Relaxed structures from a DFT study of an adlayer of OH on Mo(110)

They can include metastable forms and reference structures, such as a clean host or a free molecule. Learned potentials proposed many of the starting structures, and made any amorphous part.

A slab (H19Mo64O19), relaxed in rev-vdW-DF2 with the first 32 atoms held:
102
Lattice="10.9074 0 0 -3.6358 10.2836 0 0 0 22.5" pbc="T T F"
Mo 0 0 6
Mo 2.727 0 6
Mo 5.454 0 6
Mo 8.181 0 6
Mo -0.909 2.571 6
Mo 1.818 2.571 6
Mo 4.545 2.571 6
Mo 7.272 2.571 6
Mo -1.818 5.142 6
Mo 0.909 5.142 6
Mo 3.636 5.142 6
Mo 6.363 5.142 6
Mo -2.727 7.713 6
Mo 0 7.713 6
Mo 2.727 7.713 6
Mo 5.454 7.713 6
Mo 0.909 1.285 8.226
Mo 3.636 1.285 8.226
Mo 6.363 1.285 8.226
Mo 9.089 1.285 8.226
Mo 0 3.856 8.226
Mo 2.727 3.856 8.226
Mo 5.454 3.856 8.226
Mo 8.181 3.856 8.226
Mo -0.909 6.427 8.226
Mo 1.818 6.427 8.226
Mo 4.545 6.427 8.226
Mo 7.272 6.427 8.226
Mo -1.818 8.998 8.226
Mo 0.909 8.998 8.226
Mo 3.636 8.998 8.226
Mo 6.363 8.998 8.226
Mo 8.181 0.004 10.409
Mo 6.34 5.113 10.426
Mo -0.03 7.715 10.393
Mo 2.766 7.708 10.425
Mo 5.461 7.703 10.359
Mo 1.799 10.281 10.447
Mo 2.701 0.01 10.495
Mo -0.903 2.567 10.501
Mo 1.797 2.553 10.482
Mo 7.24 2.557 10.456
Mo -1.788 5.13 10.485
Mo 3.673 5.12 10.511
Mo 0.909 5.158 10.452
Mo -2.702 7.706 10.495
Mo 7.275 10.27 10.511
Mo 4.532 2.563 10.557
Mo 1.829 6.477 12.496
Mo 7.233 6.513 12.545
Mo 0.934 9.021 12.531
Mo 3.674 8.896 12.573
Mo 6.334 9.057 12.584
Mo 6.468 1.168 12.711
Mo 8.991 1.23 12.718
Mo 3.594 1.474 12.731
Mo 2.639 3.934 12.683
Mo 8.028 3.873 12.686
Mo 0.951 1.2 12.822
Mo 0.119 3.762 12.774
Mo -0.681 6.459 12.8
Mo 4.757 6.457 12.762
Mo 5.584 3.892 12.907
Mo -1.587 8.985 12.858
O 8.538 5.607 13.827
O 2.261 9.744 13.826
O 10.294 0.257 13.917
O 9.396 2.968 13.867
O 5.167 1.995 14.028
O 7.571 8.062 13.957
O 2.374 5.44 14.216
O -0.076 5.14 14.35
O 4.866 5.187 14.298
O 4.078 7.747 14.28
O 1.946 0.137 14.429
O 0.656 2.511 14.418
O 3.025 2.839 14.438
O 7.709 1.211 14.463
O 6.985 3.782 14.521
O -0.854 7.784 14.476
H 3.288 5.516 14.622
H 0.844 5.268 14.704
H 1.567 2.673 14.796
H 7.114 2.853 14.838
H 9.578 2.892 14.826
H 8.472 5.515 14.8
H 4.993 1.572 14.949
H 7.451 7.712 14.876
H 0.012 7.933 14.899
H 7.654 0.372 14.965
H 3.76 3.225 14.952
H 4.631 8.205 14.969
H -2.42 10.247 15.063
H 5.915 5.975 15.462
H 6.064 9.765 15.492
H 1.375 10.086 15.515
H 3.551 0.336 15.609
O 4.456 0.472 15.982
O 6.515 6.55 16.036
O 5.447 9.277 16.092
H 5.931 8.497 16.434
H 6.836 5.96 16.738

A slab (H20Mo64O20), relaxed in rev-vdW-DF2 with the first 32 atoms held:
104
Lattice="10.9074 0 0 -3.6358 10.2836 0 0 0 22.5" pbc="T T F"
Mo 0 0 6
Mo 2.727 0 6
Mo 5.454 0 6
Mo 8.181 0 6
Mo -0.909 2.571 6
Mo 1.818 2.571 6
Mo 4.545 2.571 6
Mo 7.272 2.571 6
Mo -1.818 5.142 6
Mo 0.909 5.142 6
Mo 3.636 5.142 6
Mo 6.363 5.142 6
Mo -2.727 7.713 6
Mo 0 7.713 6
Mo 2.727 7.713 6
Mo 5.454 7.713 6
Mo 0.909 1.285 8.226
Mo 3.636 1.285 8.226
Mo 6.363 1.285 8.226
Mo 9.089 1.285 8.226
Mo 0 3.856 8.226
Mo 2.727 3.856 8.226
Mo 5.454 3.856 8.226
Mo 8.181 3.856 8.226
Mo -0.909 6.427 8.226
Mo 1.818 6.427 8.226
Mo 4.545 6.427 8.226
Mo 7.272 6.427 8.226
Mo -1.818 8.998 8.226
Mo 0.909 8.998 8.226
Mo 3.636 8.998 8.226
Mo 6.363 8.998 8.226
Mo 5.421 0.009 10.411
Mo 4.512 2.58 10.411
Mo 3.603 5.151 10.411
Mo 2.694 7.721 10.411
Mo 2.725 0.015 10.499
Mo 7.299 2.539 10.455
Mo 1.816 2.586 10.499
Mo 9.993 2.559 10.475
Mo 6.391 5.11 10.455
Mo 9.084 5.13 10.475
Mo 0.908 5.157 10.499
Mo -0.002 7.728 10.499
Mo 5.481 7.681 10.454
Mo 8.175 7.7 10.475
Mo 4.573 10.252 10.455
Mo 7.266 10.271 10.475
Mo 6.345 1.367 12.502
Mo 5.435 3.938 12.502
Mo 4.527 6.509 12.502
Mo 3.618 9.08 12.502
Mo 9.184 1.192 12.798
Mo 3.774 1.292 12.764
Mo 0.858 1.385 12.76
Mo 8.275 3.763 12.798
Mo 2.865 3.863 12.764
Mo -0.051 3.956 12.76
Mo 7.366 6.334 12.799
Mo 1.956 6.434 12.764
Mo -0.96 6.527 12.76
Mo 6.457 8.905 12.798
Mo 1.047 9.005 12.764
Mo -1.869 9.098 12.76
O 2.26 0.485 13.9
O 1.351 3.055 13.9
O 0.442 5.626 13.9
O -0.467 8.197 13.9
O 7.668 2.02 13.992
O 6.759 4.59 13.993
O 5.85 7.162 13.992
O 4.941 9.732 13.993
O 4.697 0.186 14.384
O 3.789 2.757 14.384
O 2.879 5.327 14.384
O 1.97 7.899 14.384
O 10.468 1.238 14.479
O 9.558 3.809 14.478
O 8.65 6.38 14.479
O 7.74 8.951 14.478
H 3.881 0.003 14.911
H -0.522 2.118 14.92
H 2.973 2.574 14.912
H -1.432 4.689 14.919
H 2.062 5.144 14.911
H -2.34 7.26 14.92
H 1.153 7.716 14.911
H -3.25 9.831 14.919
H 7.439 1.903 14.968
H 6.531 4.474 14.969
H 5.62 7.044 14.968
H 4.711 9.614 14.969
H 5.716 0.997 15.579
H 4.809 3.568 15.581
H 3.898 6.136 15.577
H 2.99 8.708 15.578
O 6.427 1.323 16.204
O 5.519 3.895 16.207
O 4.609 6.464 16.203
O 3.7 9.036 16.204
H 6.092 2.171 16.579
H 5.184 4.745 16.578
H 4.273 7.311 16.578
H 3.365 9.884 16.577

A slab (H20Mo64O20), relaxed in rev-vdW-DF2 with the first 32 atoms held:
104
Lattice="10.9074 0 0 -3.6358 10.2836 0 0 0 22.5" pbc="T T F"
Mo 0 0 6
Mo 2.727 0 6
Mo 5.454 0 6
Mo 8.181 0 6
Mo -0.909 2.571 6
Mo 1.818 2.571 6
Mo 4.545 2.571 6
Mo 7.272 2.571 6
Mo -1.818 5.142 6
Mo 0.909 5.142 6
Mo 3.636 5.142 6
Mo 6.363 5.142 6
Mo -2.727 7.713 6
Mo 0 7.713 6
Mo 2.727 7.713 6
Mo 5.454 7.713 6
Mo 0.909 1.285 8.226
Mo 3.636 1.285 8.226
Mo 6.363 1.285 8.226
Mo 9.089 1.285 8.226
Mo 0 3.856 8.226
Mo 2.727 3.856 8.226
Mo 5.454 3.856 8.226
Mo 8.181 3.856 8.226
Mo -0.909 6.427 8.226
Mo 1.818 6.427 8.226
Mo 4.545 6.427 8.226
Mo 7.272 6.427 8.226
Mo -1.818 8.998 8.226
Mo 0.909 8.998 8.226
Mo 3.636 8.998 8.226
Mo 6.363 8.998 8.226
Mo -0.909 2.599 10.389
Mo -1.803 5.118 10.394
Mo -2.735 7.746 10.377
Mo -3.622 10.259 10.395
Mo 5.449 0.022 10.491
Mo 8.174 0.004 10.467
Mo 1.819 2.579 10.488
Mo 4.559 2.582 10.477
Mo 7.247 2.569 10.473
Mo 0.922 5.137 10.511
Mo 6.356 5.149 10.464
Mo 3.632 5.161 10.494
Mo -0.006 7.729 10.499
Mo 2.736 7.727 10.472
Mo 5.425 7.711 10.471
Mo -0.904 10.281 10.475
Mo 9.12 1.182 12.53
Mo 7.317 6.332 12.531
Mo -1.055 6.501 12.547
Mo 0.805 1.314 12.55
Mo 0.943 8.984 12.637
Mo 3.627 1.297 12.738
Mo 2.76 3.828 12.682
Mo 8.293 3.819 12.682
Mo 1.863 6.45 12.734
Mo 6.464 8.969 12.685
Mo 6.277 1.396 12.793
Mo -0.134 3.712 12.79
Mo 5.418 3.96 12.777
Mo 4.47 6.555 12.785
Mo -1.94 8.917 12.793
Mo 3.599 9.101 12.783
O 2.12 0.395 13.712
O 0.259 5.549 13.733
O 7.011 4.788 13.841
O 5.171 9.931 13.852
O 7.963 2.122 13.974
O 6.163 7.275 13.973
O 2.359 5.096 14.301
O 1.277 7.745 14.341
O 0.528 2.445 14.391
O 3.097 2.599 14.353
O 5.572 2.619 14.433
O -1.458 4.138 14.435
O 4.724 5.156 14.425
O -1.289 7.636 14.412
O 3.757 7.759 14.438
O -3.292 9.311 14.407
O 4.203 0.011 14.513
O 2.863 10.281 14.469
H 1.465 2.538 14.723
H 3.249 5.168 14.745
H 0.358 5.543 14.706
H -0.342 7.73 14.71
H 8.447 1.877 14.848
H 3.956 2.769 14.821
H 2.139 7.886 14.816
H 5.16 0.022 14.915
H 5.543 5.296 14.937
H 6.631 7.047 14.857
H 7.308 0.157 14.991
H 6.351 2.884 14.963
H 4.529 8.018 14.98
H 9.454 3.405 15.076
H 7.656 8.592 15.062
H -0.243 10.263 15.063
H -0.503 1.751 15.488
H -2.33 6.916 15.516
H 9.605 0.446 15.595
H 7.791 5.599 15.596
O 9.57 1.373 15.917
O 7.752 6.52 15.937
